Relaxed structures: P42/mnm SnO2(110) on P42/mnm MnF2(110)

1 cell of SnO2(110) on 1 of MnF2(110), with [001] along [001]; the film is strained by +2.6% and +1.8% in the plane and −0.8% along its normal. The learned potential PET-MAD placed the film on the substrate, for up to three pairs of terminations. DFT then relaxed up to 6 Å on each side of the interface, with the rest of the substrate held and the rest of the film rigid, and the same atoms of each slab alone.

The interface (24 F, 12 Mn, 24 O and 12 Sn atoms), relaxed in r2SCAN+rVV10:
72
Lattice="3.2897 0 0 0 6.8383 0 0 0 53.76" pbc="T T F"
F 0 0 7.018
Mn 1.645 0 8.359
F 1.645 2.078 8.359
Mn 0 3.419 8.359
F 1.645 4.76 8.359
F 0 0 9.699
F 0 3.419 10.437
Mn 0 0 11.778
F 1.645 1.341 11.778
Mn 1.645 3.419 11.778
F 1.645 5.498 11.778
F 0 3.419 13.119
F 0 0 13.856
Mn 1.645 0 15.197
F 1.645 2.078 15.197
Mn 0 3.419 15.197
F 1.645 4.76 15.197
F 0 0 16.538
F 0 3.419 17.275
Mn 0 0 18.616
F 1.645 1.341 18.616
Mn 1.645 3.419 18.616
F 1.645 5.498 18.616
F 0 3.419 19.957
F 0 0 20.695
F 1.645 2.08 22.033
Mn 0 3.417 22.017
F 1.645 4.755 22.028
Mn 1.645 6.837 22.054
F 0 0.003 23.384
F 3.289 3.42 24.085
F 1.646 1.373 25.391
Mn 1.644 3.422 25.379
F 1.646 5.471 25.388
Mn 0.001 0.003 25.486
F 3.289 3.419 26.784
O 3.288 0.007 27.514
Sn 1.643 0.004 28.757
O 1.644 2.127 28.759
O 1.644 4.72 28.763
Sn 3.289 3.423 28.859
O 3.288 0.005 30.084
O 0.002 3.421 30.873
Sn 0 0.001 32.123
O 1.645 1.331 32.13
O 1.645 5.51 32.137
Sn 1.646 3.42 32.159
O 0.001 3.422 33.416
O 0.001 0.001 34.18
Sn 1.646 0.002 35.465
O 1.645 2.104 35.464
Sn 0 3.421 35.465
O 1.645 4.738 35.466
O 0.001 0.003 36.75
O 0.001 3.42 37.514
Sn 0 0.002 38.798
O 1.645 1.319 38.8
Sn 1.646 3.421 38.799
O 1.645 5.523 38.798
O 0.001 3.422 40.083
O 0.001 0.001 40.847
O 1.645 2.084 42.116
O 1.646 4.753 42.118
Sn 1.645 6.837 42.083
Sn 0.001 3.418 42.162
O 0.001 0.001 43.384
O 0.002 3.418 44.197
Sn 3.289 6.836 45.378
O 1.645 1.255 45.622
Sn 1.644 3.417 45.628
O 1.645 5.577 45.62
O 3.288 3.421 46.766

The strained slab of P42/mnm SnO2(110) alone (24 O and 12 Sn atoms), relaxed in r2SCAN+rVV10:
36
Lattice="3.2897 0 0 0 6.8383 0 0 0 33.6" pbc="T T F"
O 3.289 0.002 7.169
Sn 1.644 0.002 8.306
O 1.644 2.161 8.327
O 1.644 4.681 8.326
Sn 3.289 3.421 8.559
O 0 0.003 9.742
O 0 3.422 10.544
Sn 0 0.003 11.77
O 1.645 1.341 11.816
Sn 1.645 3.423 11.849
O 1.645 5.504 11.815
O 0 3.425 13.084
O 0 0.003 13.848
Sn 1.645 0.004 15.133
O 1.644 2.107 15.133
Sn 3.289 3.424 15.133
O 1.644 4.741 15.135
O 0 0.005 16.418
O 0 3.423 17.182
Sn 3.289 0.005 18.467
O 1.644 1.322 18.468
Sn 1.645 3.424 18.467
O 1.644 5.526 18.466
O 0 3.425 19.752
O 0 0.003 20.516
Sn 1.645 0.002 21.751
O 1.645 2.087 21.784
Sn 0 3.421 21.83
O 1.645 4.755 21.786
O 0 0.003 23.052
O 0.002 3.42 23.865
Sn 3.288 0 25.046
O 1.644 1.258 25.291
Sn 1.643 3.42 25.296
O 1.645 5.58 25.288
O 3.288 3.424 26.435
